Relaxed surfaces of TiCu3Al5Ni4Mn (R3m)

Miller indices refer to the conventional cell with roughly a = 4.1 Å, c = 35.3 Å. A slab's termination, or an adsorbate's site, needn't be the most stable one. Unless it was free, the lattice is the bulk crystal's, which may come from another functional.

A (11-20) slab with N added as an adsorbate (20 Al, 12 Cu, 4 Mn, 1 N, 16 Ni and 4 Ti atoms, net moment 15.6 μB), relaxed in RPBE with the first 28 atoms held:
57
Lattice="7.2668 0 0 2.4223 12.0076 0 0 0 20.9932" pbc="T T F"
Cu 4.891 0.855 5.999
Al 2.429 1.677 6.019
Cu 7.303 2.587 5.97
Mn 4.85 3.508 5.964
Ti 2.51 11.875 6.004
Cu 2.343 4.332 6.066
Al 7.157 5.226 6.097
Al 2.386 6.91 6.114
Al 4.844 8.589 6.103
Al 7.341 10.211 6.093
Ni 4.908 11.103 6.244
Ni 4.798 6.086 6.274
Ni 7.258 7.718 6.29
Ni 2.443 9.399 6.277
Al 6.087 1.737 8.144
Cu 3.629 2.616 8.138
Ti 6.138 11.965 8.148
Cu 1.237 0.835 8.166
Mn 1.143 3.431 8.168
Cu 5.96 4.349 8.221
Al 3.537 5.192 8.175
Ni 8.396 6.037 8.249
Al 6.002 6.923 8.222
Al 8.482 8.596 8.237
Ni 6.099 9.436 8.226
Al 3.699 10.254 8.225
Ni 8.614 11.2 8.182
Ni 3.587 7.705 8.251
Ni 4.758 6.064 10.229
Ni 7.23 7.712 10.232
Ni 4.958 11.187 10.25
Cu 4.888 0.847 10.272
Cu 7.263 2.622 10.316
Cu 2.309 4.35 10.275
Al 7.15 5.195 10.307
Al 2.358 6.91 10.272
Al 4.861 8.61 10.256
Ni 2.466 9.423 10.262
Al 7.339 10.274 10.276
Al 2.449 1.734 10.351
Mn 4.769 3.451 10.375
Ti 2.512 11.957 10.4
Ni 8.381 6.03 12.209
Ni 3.619 7.723 12.18
Ni 6.115 9.438 12.202
Ni 8.513 11.097 12.301
Ti 3.538 0.104 12.425
Al 6.039 1.705 12.414
Al 3.532 5.292 12.396
Al 6.016 6.952 12.37
Al 8.473 8.566 12.377
Al 3.719 10.157 12.405
Mn 1.35 3.286 12.488
Cu 6.092 4.368 12.471
N 2.472 1.663 12.762
Cu 0.86 0.553 12.884
Cu 3.977 2.913 12.859

A (11-20) slab (20 Al, 12 Cu, 4 Mn, 16 Ni and 4 Ti atoms, net moment 16 μB), relaxed in RPBE with the first 28 atoms held:
56
Lattice="7.2668 0 0 2.4223 12.0076 0 0 0 20.9932" pbc="T T F"
Cu 4.891 0.855 5.999
Al 2.429 1.677 6.019
Cu 7.303 2.587 5.97
Mn 4.85 3.508 5.964
Ti 2.51 11.875 6.004
Cu 2.343 4.332 6.066
Al 7.157 5.226 6.097
Al 2.386 6.91 6.114
Al 4.844 8.589 6.103
Al 7.341 10.211 6.093
Ni 4.908 11.103 6.244
Ni 4.798 6.086 6.274
Ni 7.258 7.718 6.29
Ni 2.443 9.399 6.277
Al 6.087 1.737 8.144
Cu 3.629 2.616 8.138
Ti 6.138 11.965 8.148
Cu 1.237 0.835 8.166
Mn 1.143 3.431 8.168
Cu 5.96 4.349 8.221
Al 3.537 5.192 8.175
Ni 8.396 6.037 8.249
Al 6.002 6.923 8.222
Al 8.482 8.596 8.237
Ni 6.099 9.436 8.226
Al 3.699 10.254 8.225
Ni 8.614 11.2 8.182
Ni 3.587 7.705 8.251
Ni 4.763 6.039 10.243
Ni 7.219 7.704 10.244
Cu 4.871 0.833 10.325
Al 2.455 1.735 10.35
Mn 4.777 3.433 10.325
Cu 2.324 4.347 10.273
Al 7.168 5.19 10.319
Al 2.368 6.923 10.271
Al 4.848 8.598 10.256
Ni 2.467 9.439 10.268
Al 7.334 10.256 10.269
Ni 4.98 11.195 10.305
Ti 2.506 11.968 10.344
Cu 7.263 2.617 10.355
Ni 8.428 6.089 12.215
Ni 3.62 7.722 12.203
Ni 6.074 9.396 12.215
Ni 8.544 11.109 12.254
Cu 5.969 4.332 12.434
Al 3.521 5.227 12.396
Al 6.015 6.91 12.381
Al 8.476 8.595 12.39
Al 3.71 10.218 12.401
Cu 1.257 0.857 12.499
Al 6.062 1.68 12.471
Cu 3.668 2.588 12.52
Mn 1.213 3.511 12.532
Ti 6.143 11.875 12.489
